Relaxed point defects in Sr3Sc2O5Te (P4/mmm)

Each is one defect in a periodic cell, named by the atoms that it adds and removes. Nearby atoms may have rearranged, and its site needn't be the most stable one. Unless it was free, the lattice is the bulk crystal's, which may come from another functional.

Sc in place of one O atom (O39Sc17Sr24Te8, charge +1, atomic moments summing to 1.3 μB), relaxed in r2SCAN+rVV10:
88
Lattice="-8.2387 -8.2387 0 8.2387 -8.2387 0 0 -8.2387 11.0945" pbc="T T T"
Sr 2.069 -14.292 0
Sr -1.932 -13.626 0.001
O 3.999 -12.359 0
O 0.181 -12.241 0.001
Sr 2.193 -10.343 0.005
O -0.078 -8.244 -0.001
Sr 2.195 -6.133 0.006
O 0.173 -4.238 0
O 4.006 -4.123 0
Sr -1.938 -2.852 0.001
Sr 2.062 -2.197 0.002
Sc 0.054 -16.477 1.823
Sc -4.105 -8.237 1.947
Sc 4.105 -12.389 2.006
Sc -4.132 -12.329 2.005
Sc 0.074 -12.302 2.009
O -6.175 -8.238 2.04
Sc 0.016 -8.242 1.994
Sc 0.071 -4.179 2.009
O -2.038 -12.318 2.129
Sc 4.009 -8.24 2.057
O 6.152 -8.239 2.072
O -2.039 -4.163 2.128
O 0.029 -14.393 2.171
O -4.127 -10.283 2.235
O 4.091 -10.311 2.23
O -2.044 -8.24 2.216
O -4.129 -6.194 2.244
O 4.09 -6.169 2.233
O 0.029 -2.087 2.169
O 2.082 -12.365 2.288
O 0.021 -10.281 2.286
O 2.037 -8.239 2.291
O 0.019 -6.2 2.281
O 2.082 -4.113 2.279
Sr -2.022 -14.425 3.623
Sr 6.215 -10.295 3.621
Sr 2.037 -14.46 3.681
Sr -6.2 -10.257 3.676
Sr -2.055 -10.282 3.711
Sr -2.056 -6.197 3.712
Sr 2.061 -10.311 3.763
Sr 2.06 -6.169 3.762
Te -0.015 -16.476 5.517
Te -4.094 -12.362 5.545
Te 4.134 -8.235 5.51
Te -0.008 -4.125 5.543
Te 4.134 -16.475 5.587
Te -0.009 -12.363 5.551
Te 4.145 -12.362 5.551
Te -0.013 -8.235 5.574
Sr 2.061 -18.55 7.33
Sr 2.059 -14.405 7.33
Sr -2.054 -18.521 7.381
Sr -6.201 -14.458 7.415
Sr -2.055 -14.435 7.379
Sr 2.039 -10.258 7.418
Sr 6.218 -14.421 7.47
Sr -2.022 -10.293 7.47
O 2.082 -20.603 8.805
O 0.019 -18.519 8.807
O 2.036 -16.478 8.796
O 0.017 -14.438 8.813
O 2.082 -12.353 8.814
O 0.029 -22.63 8.925
O -4.126 -18.522 8.859
O 4.091 -18.548 8.861
O -2.044 -16.477 8.878
O -4.127 -14.432 8.85
O 4.091 -14.407 8.858
O 0.029 -10.325 8.924
O -2.038 -20.554 8.968
Sc 4.007 -16.477 9.028
O 6.152 -16.477 9.009
O -2.039 -12.401 8.967
Sc 0.074 -20.539 9.087
O -6.175 -16.477 9.05
Sc -4.105 -16.477 9.143
Sc 0.018 -16.479 9.099
Sc -4.134 -12.388 9.089
Sc 0.072 -12.415 9.087
Sc 4.107 -12.329 9.09
Sc 0.055 -8.239 9.271
Sr -2.011 -18.334 11.089
O -3.862 -16.468 11.093
O 3.916 -16.477 11.092
Sc 6.045 -16.478 11.086
Sr -1.996 -14.621 11.089

Sc in place of one O atom (O39Sc17Sr24Te8, charge +3), loosely relaxed in r2SCAN+rVV10:
88
Lattice="-8.2387 -8.2387 0 8.2387 -8.2387 0 0 -8.2387 11.0945" pbc="T T T"
Sr -1.929 -13.968 0.005
O -0.083 -8.312 0.001
O -3.931 -8.168 0.002
Sr -2.012 -6.49 0.001
O -3.995 -4.519 -0.001
Sr -1.861 -3.114 0
O 4.498 -10.16 1.524
Sc 0.001 -16.457 1.766
O 6.149 -8.027 1.838
Sc 0.058 -12.25 1.941
O 0.077 -14.36 1.999
Sc 4.152 -12.45 1.964
Sc -4.12 -12.316 1.986
O -6.202 -8.254 1.969
Sc -4.105 -8.257 1.955
Sc 0.012 -8.277 1.989
Sc 0.081 -4.242 2.031
O -0.047 -2.078 1.986
O -2.043 -12.347 2.132
O 2.138 -12.185 2.149
Sc 4.003 -8.059 2.123
O -2.055 -8.217 2.229
O -2.014 -4.225 2.202
O -4.124 -10.28 2.276
O 2.069 -8.347 2.263
O -4.174 -6.206 2.318
O 0.072 -6.244 2.323
O 2.072 -4.088 2.264
O -0.043 -10.274 2.414
O 4.059 -6.1 2.418
Sr 6.227 -10.287 3.526
Sr 2.007 -14.423 3.63
Sr -1.989 -14.344 3.638
Sr -6.217 -10.248 3.635
Sr -2.057 -6.229 3.749
Sr -2.086 -10.283 3.768
Sr 1.969 -10.307 3.818
Sr 2.033 -6.138 3.839
Te -0.026 -16.464 5.395
Te 4.127 -12.32 5.417
Te 4.148 -8.255 5.394
Te 8.212 -12.338 5.514
Te -0.025 -12.344 5.59
Te 4.142 -16.491 5.717
Te -4.114 -12.318 5.671
Te -0.023 -8.223 5.697
Sr 2.031 -14.371 7.246
Sr -2.086 -18.521 7.323
Sr 1.966 -18.546 7.273
Sr -2.058 -14.469 7.343
Sr -6.229 -14.423 7.458
Sr 6.251 -14.342 7.454
Sr 2.022 -10.245 7.456
Sr -2.01 -10.287 7.565
O -0.047 -18.512 8.679
O 4.055 -14.338 8.67
O -4.124 -18.518 8.822
O 2.068 -16.593 8.839
O 0.074 -14.484 8.77
O -4.177 -14.444 8.78
O 2.071 -12.325 8.831
O 2.138 -20.423 8.946
O -2.056 -16.454 8.871
O -2.015 -12.464 8.891
O -2.043 -20.587 8.96
Sc 4.002 -16.297 8.958
O 0.082 -22.6 9.094
Sc 0.058 -20.49 9.15
O -6.201 -16.495 9.136
Sc -4.104 -16.495 9.142
Sc 0.012 -16.515 9.108
Sc 0.08 -12.481 9.059
Sc -4.087 -12.448 9.128
Sc 4.12 -12.317 9.104
O -0.045 -10.317 9.108
O 6.148 -16.267 9.25
Sc -0.001 -8.218 9.326
O 4.499 -18.398 9.566
O -0.054 -20.264 11.093
Sr -1.983 -18.481 11.09
Sr 2.288 -18.525 11.091
Sc 5.564 -17.091 11.09
O 3.965 -15.988 11.092
Sr -6.014 -14.467 11.089
Sr 2.096 -14.306 11.09
O 0.15 -12.642 11.092
O 4.033 -12.407 11.092
Sr 2.016 -10.419 11.087

Sc in place of one O atom (O39Sc17Sr24Te8, charge +5), loosely relaxed in r2SCAN+rVV10:
88
Lattice="-8.2387 -8.2387 0 8.2387 -8.2387 0 0 -8.2387 11.0945" pbc="T T T"
O -0.046 -11.983 0.044
Sr -6.023 -6.102 0.048
O 4.048 -4.202 0.017
Sr -1.98 -13.972 0.089
Sr -2.075 -6.463 0.108
O -0.009 -4.561 0.142
O -3.971 -4.361 0.084
Sr 2.138 -6.158 0.21
Sr -1.86 -2.991 0.4
O 6.272 -8.284 1.268
O -6.293 -8.291 1.729
Sc 4.172 -8.212 1.816
Sc -4.141 -8.307 1.904
Sc -0.038 -16.557 1.995
O -0.063 -14.446 2.023
Sc -4.118 -12.349 1.992
Sc 0.028 -12.258 1.99
O 4.289 -10.321 2.035
Sc 0.046 -8.303 1.953
Sc 4.123 -12.478 2.083
O 2.084 -12.363 2.138
O 2.153 -8.272 2.088
O -2.052 -12.303 2.169
O -2.06 -8.275 2.158
Sc 0.09 -4.355 2.178
O -0.07 -2.176 2.177
O -4.189 -10.315 2.253
O -4.196 -6.287 2.276
O 4.244 -6.218 2.251
O 2.099 -4.271 2.318
O 0.049 -10.267 2.442
O -2.026 -4.332 2.361
O 0.076 -6.343 2.505
Sr 1.995 -14.435 3.613
Sr -2.038 -14.272 3.728
Sr -6.196 -10.378 3.657
Sr -2.082 -10.273 3.703
Sr 2.158 -10.271 3.651
Sr 6.176 -10.465 3.76
Sr -2.076 -6.35 3.775
Sr 2.175 -6.295 3.804
Te -0.048 -16.487 5.197
Te 4.08 -12.38 5.426
Te -4.023 -16.467 5.497
Te -0.007 -12.27 5.523
Te 4.08 -16.503 5.629
Te -4.095 -12.321 5.616
Te 0.021 -4.183 5.562
Te 0.009 -8.219 5.922
Sr 1.922 -14.349 7.159
Sr 1.951 -18.571 7.261
Sr 6.073 -14.184 7.306
Sr 2.228 -10.282 7.259
Sr -2.053 -18.541 7.363
Sr -2.049 -14.397 7.368
Sr -2.098 -10.339 7.373
Sr -6.071 -14.275 7.453
O 1.989 -16.545 8.619
O 3.866 -14.25 8.604
O -0.044 -18.512 8.732
O 0.058 -14.454 8.73
O -4.047 -18.516 8.838
O -2.034 -16.438 8.804
Sc 3.876 -16.21 8.833
O 6.151 -15.974 8.923
O -4.108 -14.371 8.889
O -1.938 -12.286 8.912
Sc 0.085 -8.032 8.911
O -2.058 -20.635 8.996
O 2.181 -20.368 9.008
O -6.182 -16.594 8.972
O 1.934 -12.007 8.957
Sc -4.067 -16.467 9.089
Sc -0.005 -16.499 9.111
Sc 0.052 -20.49 9.21
Sc -4.012 -12.34 9.223
Sc 4.051 -12.294 9.152
O 0.268 -22.59 9.346
O 4.557 -18.349 9.345
Sc 0.036 -12.584 9.256
O -0.438 -9.597 10.116
Sc 5.851 -17.111 10.436
O 3.969 -16.187 10.9
Sr -6.164 -18.464 10.98
Sr -2.034 -18.48 11.036
O -3.943 -16.504 11.048
Sr 2.225 -18.558 11.088
O -0.043 -16.494 11.077

Sc in place of one O atom (O39Sc17Sr24Te8, charge -1, atomic moments summing to 1.6 μB), relaxed in r2SCAN+rVV10:
88
Lattice="-8.2387 -8.2387 0 8.2387 -8.2387 0 0 -8.2387 11.0945" pbc="T T T"
Sr 2.034 -14.346 0.008
Sr 2.207 -10.301 0.022
O -3.822 -8.23 0
O -0.077 -8.245 -0.001
O 3.8 -8.24 0.003
Sc 6.022 -8.238 0.014
Sr 2.212 -6.175 0.021
Sr 2.03 -2.139 0.009
Sc 0.002 -16.478 1.735
Sc -4.108 -8.236 1.945
Sc 4.106 -12.379 1.99
Sc -4.131 -12.34 1.987
Sc 0.083 -12.307 2.007
O -6.175 -8.239 1.982
Sc 0.026 -8.241 2.005
Sc 4.053 -8.241 2.03
Sc 0.082 -4.173 2.007
O -2.037 -12.308 2.115
O -2.038 -4.17 2.115
O 0.036 -14.358 2.223
O -4.127 -10.286 2.222
O -2.045 -8.24 2.226
O 6.171 -8.24 2.16
O -4.13 -6.191 2.233
O 0.037 -2.121 2.222
O 2.088 -12.354 2.321
O 0.013 -10.28 2.287
O 4.088 -10.322 2.263
O 2.022 -8.24 2.301
O 0.012 -6.2 2.28
O 4.087 -6.158 2.261
O 2.089 -4.121 2.313
Sr -2.013 -14.437 3.615
Sr 6.226 -10.281 3.615
Sr 2.023 -14.469 3.663
Sr -2.058 -10.292 3.7
Sr -6.213 -10.246 3.659
Sr -2.058 -6.186 3.698
Sr 2.071 -10.295 3.76
Sr 2.071 -6.184 3.755
Te -4.09 -12.353 5.544
Te 8.234 -12.355 5.546
Te -4.106 -8.244 5.536
Te -0.02 -8.244 5.542
Te -4.111 -16.483 5.557
Te -0.018 -16.485 5.554
Te -0.006 -12.352 5.552
Te 4.149 -12.351 5.551
Sr 2.077 -18.53 7.333
Sr 2.075 -14.427 7.338
Sr -2.058 -18.527 7.385
Sr -6.226 -14.478 7.441
Sr -2.059 -14.429 7.387
Sr 2.013 -10.238 7.441
Sr 6.224 -14.44 7.476
Sr -2.016 -10.276 7.474
O 2.086 -20.596 8.752
O 4.096 -18.56 8.835
O 0.01 -18.515 8.801
O 2.024 -16.479 8.777
O 0.008 -14.443 8.809
O 4.096 -14.396 8.837
O 2.086 -12.358 8.759
O 0.019 -22.593 8.894
O -4.131 -18.522 8.865
O -2.046 -16.479 8.873
O -4.132 -14.432 8.858
O 0.018 -10.362 8.891
O -2.039 -20.535 8.96
O 6.159 -16.478 8.951
O -2.041 -12.419 8.961
Sc 0.088 -20.539 9.079
O -6.181 -16.479 9.118
Sc -4.112 -16.476 9.149
Sc 0.031 -16.48 9.089
Sc 4.052 -16.478 9.078
Sc -4.139 -12.381 9.098
Sc 0.085 -12.417 9.078
Sc 4.103 -12.336 9.096
Sc -0.011 -8.24 9.38
Sr -1.879 -21.891 11.07
O 3.964 -20.563 11.092
O 0.22 -20.471 11.092
Sr -1.993 -18.336 11.084
Sr -1.977 -14.618 11.082
O 0.212 -12.485 11.091
O 3.971 -12.396 11.089
Sr -1.883 -11.063 11.071

Sc in place of one O atom (O39Sc17Sr24Te8, charge -3), relaxed in r2SCAN+rVV10:
88
Lattice="-8.2387 -8.2387 0 8.2387 -8.2387 0 0 -8.2387 11.0945" pbc="T T T"
Sr 2.041 -14.236 0.045
O -4.021 -8.232 0.012
O -0.072 -8.241 0.003
O 0.269 -4.28 -0.001
Sr 2.036 -2.246 0.043
Sc 0.063 -16.478 1.675
Sc -4.142 -12.395 1.994
Sc 0.086 -12.283 2.01
Sc 4.095 -12.322 1.992
Sc -4.184 -8.237 1.979
Sc -0.007 -8.241 2.023
Sc 4.1 -8.243 2.029
Sc 0.085 -4.198 2.011
O -2.1 -8.24 2.135
O 2.022 -8.241 2.148
O 6.227 -8.24 2.137
O 0.084 -14.33 2.197
O -2.04 -12.322 2.161
O -4.156 -10.317 2.167
O -4.158 -6.161 2.172
O -2.04 -4.157 2.161
O 0.084 -2.15 2.199
O -0.016 -10.271 2.331
O -6.192 -8.238 2.272
O -0.016 -6.21 2.333
O 2.088 -12.32 2.355
O 4.107 -10.304 2.361
O 4.105 -6.178 2.355
O 2.088 -4.158 2.351
Sr -1.969 -14.464 3.594
Sr 6.271 -10.255 3.594
Sr 2.018 -14.437 3.693
Sr -6.219 -10.279 3.691
Sr -2.098 -10.303 3.676
Sr 2.071 -10.259 3.746
Sr -2.1 -6.177 3.676
Sr 2.072 -6.221 3.744
Te -4.085 -12.36 5.543
Te -0.01 -12.359 5.548
Te 8.229 -12.353 5.543
Te -4.097 -8.242 5.527
Te -0.028 -8.241 5.474
Te -4.099 -16.482 5.567
Te -0.029 -16.482 5.614
Te 4.155 -12.352 5.55
Sr -2.088 -18.53 7.415
Sr 2.091 -18.485 7.351
Sr 2.091 -14.469 7.353
Sr -6.216 -14.442 7.413
Sr -2.089 -14.425 7.414
Sr 2.022 -10.275 7.414
Sr 6.281 -14.45 7.486
Sr -1.957 -10.269 7.484
O 2.096 -20.552 8.718
O 4.134 -18.548 8.737
O 4.132 -14.405 8.744
O 2.096 -12.401 8.723
O -0.002 -18.505 8.768
O -6.187 -16.479 8.807
O -0.002 -14.451 8.77
O 0.069 -22.563 8.891
O -2.034 -20.54 8.92
O -4.147 -18.547 8.931
O 6.232 -16.479 8.935
O -4.148 -14.405 8.926
O -2.034 -12.416 8.921
O 0.07 -10.394 8.894
O -2.105 -16.477 8.973
O 2.024 -16.477 8.963
Sc 4.129 -16.478 9.04
Sc 0.101 -20.519 9.079
Sc -4.191 -16.475 9.147
Sc 0.011 -16.478 9.078
Sc 0.1 -12.438 9.08
Sc 4.101 -12.382 9.1
Sc -4.139 -12.332 9.099
Sc 0.063 -8.239 9.42
Sr -1.872 -21.821 11.074
O 3.944 -20.45 11.092
O 0.272 -20.44 11.093
Sr 2.141 -18.357 11.087
Sr -2.083 -18.251 11.085
O 3.874 -16.481 11.085
Sc 6.036 -16.478 11.093
Sr -2.074 -14.704 11.084
Sr 2.152 -14.597 11.087
O 3.946 -12.504 11.093
Sr -1.873 -11.133 11.073

Sc in place of one O atom (O39Sc17Sr24Te8, charge +2, atomic moments summing to 0.7 μB), relaxed in r2SCAN+rVV10:
88
Lattice="-8.2387 -8.2387 0 8.2387 -8.2387 0 0 -8.2387 11.0945" pbc="T T T"
Sr -1.962 -13.589 0.005
O 4.037 -12.407 0
O 0.132 -12.184 0
Sr 2.236 -10.351 0.001
Sr 2.238 -6.125 0.002
O 0.129 -4.291 0.001
O 4.04 -4.075 0.001
Sr -1.965 -2.889 0.004
Sc 0.071 -16.478 1.916
Sc -4.093 -8.236 1.946
Sc 4.105 -12.409 2.009
Sc -4.134 -12.306 2.011
Sc 0.066 -12.273 2.004
O -6.169 -8.238 2.023
Sc 0.007 -8.241 1.985
O 6.167 -8.238 2.038
Sc 0.065 -4.206 2.005
O 0.02 -14.396 2.084
O -2.039 -12.307 2.134
Sc 4.008 -8.239 2.085
O -2.039 -4.171 2.134
O 0.02 -2.083 2.087
O 4.101 -10.316 2.198
O 4.1 -6.162 2.199
O 2.078 -12.363 2.263
O -4.128 -10.273 2.273
O 0.017 -10.269 2.323
O -2.044 -8.238 2.261
O 2.038 -8.239 2.257
O -4.128 -6.201 2.279
O 0.017 -6.21 2.319
O 2.078 -4.114 2.261
Sr -2.028 -14.401 3.612
Sr 6.209 -10.317 3.613
Sr 2.049 -14.442 3.682
Sr -6.188 -10.273 3.681
Sr -2.057 -10.27 3.738
Sr -2.058 -6.206 3.738
Sr 2.06 -10.307 3.76
Sr 2.059 -6.17 3.759
Te -0.012 -16.48 5.436
Te -4.099 -12.358 5.548
Te 4.137 -8.24 5.457
Te -0.004 -4.121 5.546
Te 4.135 -16.478 5.647
Te -0.004 -12.359 5.551
Te 4.139 -12.357 5.551
Te -0.006 -8.239 5.663
Sr 2.058 -18.551 7.331
Sr 2.056 -14.408 7.333
Sr -2.057 -18.513 7.353
Sr -6.187 -14.441 7.41
Sr -2.055 -14.445 7.353
Sr 2.053 -10.278 7.411
Sr 6.212 -14.399 7.48
Sr -2.026 -10.318 7.479
O 2.078 -20.603 8.832
O -4.126 -18.516 8.824
O 0.015 -18.508 8.769
O -2.044 -16.479 8.833
O 2.036 -16.48 8.832
O -4.127 -14.442 8.816
O 0.015 -14.448 8.777
O 2.078 -12.355 8.836
O 4.1 -18.556 8.891
O 4.099 -14.402 8.891
O 0.023 -22.634 9.009
O -2.039 -20.547 8.965
Sc 4.006 -16.48 8.993
O 6.168 -16.479 9.04
O -2.039 -12.409 8.964
O 0.024 -10.321 9.007
Sc 0.066 -20.512 9.092
O -6.166 -16.479 9.07
Sc -4.092 -16.478 9.144
Sc 0.009 -16.479 9.108
Sc -4.133 -12.41 9.085
Sc 0.065 -12.443 9.093
Sc 4.106 -12.311 9.087
Sc 0.074 -8.239 9.172
Sr 2.03 -22.533 11.09
Sr -2.009 -18.343 11.087
O -3.828 -16.472 11.093
O -0.135 -16.483 11.093
O 3.975 -16.478 11.091
Sc 6.014 -16.476 11.083
Sr -2 -14.612 11.089
Sr 2.028 -10.426 11.091

Sc in place of one O atom (O39Sc17Sr24Te8, charge +4, atomic moments summing to 0.5 μB), relaxed in r2SCAN+rVV10:
88
Lattice="-8.2387 -8.2387 0 8.2387 -8.2387 0 0 -8.2387 11.0945" pbc="T T T"
O -0.033 -12.08 0.032
Sr -6.042 -6.106 0.009
O 4.075 -4.138 0.018
Sr -1.995 -13.985 0.064
Sr -2.048 -6.474 0.064
Sr 2.106 -6.143 0.116
O -0.016 -4.538 0.13
O -4.011 -4.408 0.094
Sr -1.923 -3.047 0.363
O 6.226 -8.418 1.319
Sc -0.003 -16.517 1.797
Sc 4.152 -8.221 1.813
O -6.221 -8.282 1.943
Sc -4.112 -8.291 1.936
O -0.087 -14.46 2.045
Sc -4.098 -12.351 2.006
Sc 0.035 -12.285 1.987
O 4.219 -10.342 2.038
Sc 0.057 -8.289 1.959
Sc 4.103 -12.49 2.104
O 2.145 -8.264 2.112
O -0.018 -2.154 2.075
O 2.073 -12.42 2.199
O -2.037 -12.312 2.19
O -2.032 -8.272 2.162
O 4.264 -6.221 2.238
Sc 0.101 -4.317 2.156
O -4.153 -10.314 2.254
O -4.153 -6.284 2.337
O 2.113 -4.243 2.284
O 0.057 -10.28 2.382
O -2.021 -4.296 2.361
O 0.082 -6.314 2.468
Sr 1.987 -14.497 3.63
Sr -6.208 -10.31 3.629
Sr -2.015 -14.309 3.728
Sr 6.204 -10.382 3.675
Sr -2.055 -10.278 3.72
Sr 2.143 -10.288 3.659
Sr -2.05 -6.315 3.782
Sr 2.178 -6.278 3.777
Te -0.041 -16.477 5.356
Te -4.046 -16.469 5.493
Te 4.111 -12.352 5.45
Te 0.006 -12.274 5.548
Te 0.03 -4.129 5.515
Te -4.102 -12.305 5.602
Te 4.126 -16.49 5.697
Te 0.01 -8.224 5.875
Sr 1.929 -14.299 7.214
Sr 1.953 -18.534 7.261
Sr 2.197 -10.261 7.293
Sr -2.052 -18.508 7.358
Sr -2.061 -14.388 7.39
Sr -6.123 -14.291 7.4
Sr 6.165 -14.195 7.356
Sr -2.049 -10.348 7.465
O 2.003 -16.532 8.688
O 3.887 -14.239 8.652
O -4.045 -18.497 8.827
O -0.052 -18.48 8.763
Sc 3.903 -16.202 8.832
O 0.07 -14.394 8.788
O -2.049 -16.394 8.878
O -4.198 -14.39 8.88
O -2.016 -12.405 8.932
O -2.055 -20.598 8.995
O 2.162 -20.333 8.994
O -6.198 -16.633 9.035
O 6.152 -15.933 9.022
O 1.957 -12.026 8.984
Sc 0.089 -8.075 9.037
O 0.243 -22.543 9.074
Sc -4.093 -16.462 9.112
Sc -0.004 -16.457 9.096
Sc 4.078 -12.273 9.139
Sc 0.057 -20.479 9.179
Sc -4.056 -12.366 9.222
Sc 0.002 -12.467 9.257
O 4.525 -18.359 9.366
O -0.611 -9.966 9.687
Sc 5.862 -17.151 10.451
O 3.981 -16.205 10.903
Sr -6.101 -18.532 11.047
Sr -2.004 -18.483 11.048
Sr 2.211 -18.487 11.03
O -3.976 -16.486 11.073
O 0.004 -16.478 11.075

Sc in place of one O atom (O39Sc17Sr24Te8, charge -2, atomic moments summing to 0.9 μB), relaxed in r2SCAN+rVV10:
88
Lattice="-8.2387 -8.2387 0 8.2387 -8.2387 0 0 -8.2387 11.0945" pbc="T T T"
Sr 2.063 -14.349 0.017
Sr 2.181 -10.273 0.015
O -3.911 -8.233 -0.001
Sc 5.918 -8.239 0.021
Sr 2.182 -6.205 0.014
Sr 2.06 -2.133 0.02
Sc 0.031 -16.478 1.635
Sc -4.129 -12.362 1.99
Sc 4.109 -12.359 1.991
Sc 0.09 -12.305 2.004
Sc -4.128 -8.239 1.964
Sc 0.018 -8.242 2.012
Sc 4.041 -8.242 2.044
Sc 0.09 -4.176 2.004
O -2.032 -12.321 2.133
O 6.171 -8.241 2.135
O -2.032 -4.161 2.134
O 0.055 -14.355 2.188
O -4.122 -10.301 2.203
O -6.153 -8.24 2.152
O -2.056 -8.241 2.207
O -4.123 -6.18 2.211
O 0.055 -2.125 2.184
O 2.093 -12.348 2.33
O 0.006 -10.279 2.298
O 4.084 -10.319 2.303
O 2.003 -8.241 2.32
O 0.006 -6.203 2.294
O 4.082 -6.163 2.303
O 2.093 -4.132 2.326
Sr -1.994 -14.464 3.591
Sr 6.247 -10.257 3.591
Sr 2.023 -14.475 3.663
Sr -2.068 -10.302 3.694
Sr -6.215 -10.245 3.661
Sr -2.066 -6.178 3.694
Sr 2.07 -10.292 3.766
Sr 2.07 -6.189 3.765
Te -4.086 -12.36 5.542
Te -0.008 -12.359 5.546
Te 4.154 -12.361 5.543
Te -4.095 -8.237 5.535
Te -0.031 -8.239 5.528
Te -0.007 -4.124 5.543
Te -4.105 -16.476 5.552
Te -0.025 -16.474 5.563
Sr 2.076 -18.528 7.328
Sr 2.075 -14.426 7.33
Sr -2.067 -18.535 7.392
Sr -6.223 -14.479 7.439
Sr -2.068 -14.42 7.392
Sr 2.015 -10.235 7.442
Sr 6.243 -14.463 7.5
Sr -1.998 -10.25 7.501
O 2.093 -20.588 8.745
O 2.092 -12.366 8.748
O 4.09 -18.555 8.8
O 0.007 -18.512 8.791
O 2.008 -16.477 8.753
O 0.005 -14.443 8.796
O 4.09 -14.398 8.8
O 0.036 -22.588 8.926
O -2.033 -20.546 8.943
O -4.123 -18.533 8.885
O -6.158 -16.476 8.943
O -2.056 -16.477 8.894
O -4.123 -14.419 8.88
O -2.034 -12.408 8.945
O 0.036 -10.365 8.924
O 6.159 -16.476 8.985
Sc 0.095 -20.536 9.082
Sc -4.131 -16.476 9.131
Sc 0.023 -16.478 9.08
Sc 4.039 -16.476 9.063
Sc -4.133 -12.361 9.098
Sc 0.093 -12.417 9.082
Sc 4.106 -12.353 9.097
Sc 0.02 -8.238 9.474
Sr -1.842 -21.888 11.069
O 3.986 -20.535 11.092
O 0.232 -20.429 11.092
Sr -2.02 -18.335 11.086
O -0.05 -16.482 11.093
O 3.716 -16.478 11.093
Sr -2.01 -14.62 11.082
O 0.228 -12.526 11.091
O 3.988 -12.423 11.09
Sr -1.845 -11.066 11.074

Sc in place of one Te atom (O40Sc17Sr24Te7, charge +1, atomic moments summing to 1.2 μB), relaxed in r2SCAN+rVV10:
88
Lattice="-8.2387 -8.2387 0 8.2387 -8.2387 0 0 -8.2387 11.0945" pbc="T T T"
Sr -2.101 -10.284 0.021
O 0.298 -8.409 0.024
O -4.462 -8.153 0.002
Sr -2.024 -6.164 0.013
Sr 1.978 -6.229 0.034
O -3.8 -4.214 0.001
O -0.244 -3.869 0.005
Sr 2.063 -10.3 0.06
Sc 0.022 -16.506 1.928
Sc -4.07 -12.393 1.912
Sc 4.153 -12.373 1.93
Sc -0.029 -12.321 1.922
O 6.161 -8.25 1.918
Sc -4.169 -8.221 1.94
Sc 4.074 -8.223 1.916
Sc -0.032 -4.077 1.943
O 0.008 -14.404 1.961
O 2.063 -12.328 2.024
Sc 0.023 -8.264 1.967
O 2.071 -4.14 2.008
O -4.089 -10.307 2.085
O 4.096 -10.297 2.107
O -2.072 -8.237 2.052
O -0.003 -6.169 2.078
O -4.11 -6.177 2.243
O 4.116 -6.187 2.238
O -2.049 -12.355 2.33
O 0.001 -10.295 2.334
O -2.057 -4.129 2.337
O 0.01 -2.053 2.341
O -6.19 -8.24 2.389
O 2.052 -8.231 2.389
Sr -2.05 -14.441 3.608
Sr 2.066 -14.332 3.592
Sr -6.076 -10.412 3.57
Sr 6.119 -10.291 3.619
Sr -2.085 -10.293 3.676
Sr 2.078 -10.318 3.692
Sr -2.067 -6.188 3.661
Sr 2.06 -6.146 3.668
Te 0.037 -20.399 5.542
Sc 0.273 -16.638 5.544
Te -3.985 -16.465 5.545
Te 3.883 -16.499 5.542
Te 0.011 -12.513 5.54
Te -4.1 -12.388 5.542
Te 4.124 -12.37 5.544
Te -0.043 -8.201 5.542
Sr -6.181 -14.387 7.413
Sr 6.168 -14.427 7.423
Sr -2.092 -10.29 7.403
Sr 2.075 -10.315 7.39
Sr 2.158 -18.652 7.511
Sr -2.119 -18.531 7.46
Sr -2.049 -14.435 7.471
Sr 2.063 -14.326 7.486
O -2.06 -20.608 8.745
O -6.187 -16.469 8.706
O 2.042 -16.476 8.675
O -0.005 -10.29 8.735
O 0.006 -18.531 8.754
O -4.124 -14.423 8.838
O 4.12 -14.414 8.843
O -2.053 -12.351 8.752
O -0.007 -22.648 8.999
O -4.14 -18.534 8.972
O 4.142 -18.544 8.997
O 6.159 -16.475 9.04
Sc -0.034 -20.557 9.138
O 2.067 -20.621 9.073
Sc 4.061 -16.456 9.143
O 0.007 -14.398 9.126
Sc 4.149 -12.37 9.149
O 2.059 -12.322 9.055
Sc 0.018 -8.264 9.116
Sc -4.162 -16.459 9.158
O -2.076 -16.483 9.156
Sc 0.022 -16.5 9.153
Sc -4.075 -12.392 9.167
Sc -0.034 -12.315 9.16
Sr -6.256 -14.477 11.046
Sr 2.063 -10.302 11.023
Sr -2.011 -22.624 11.069
O -3.8 -20.686 11.078
O -0.256 -20.372 11.077
Sr 6.132 -18.522 11.056
O -7.942 -16.654 11.057
O 3.742 -16.402 11.078
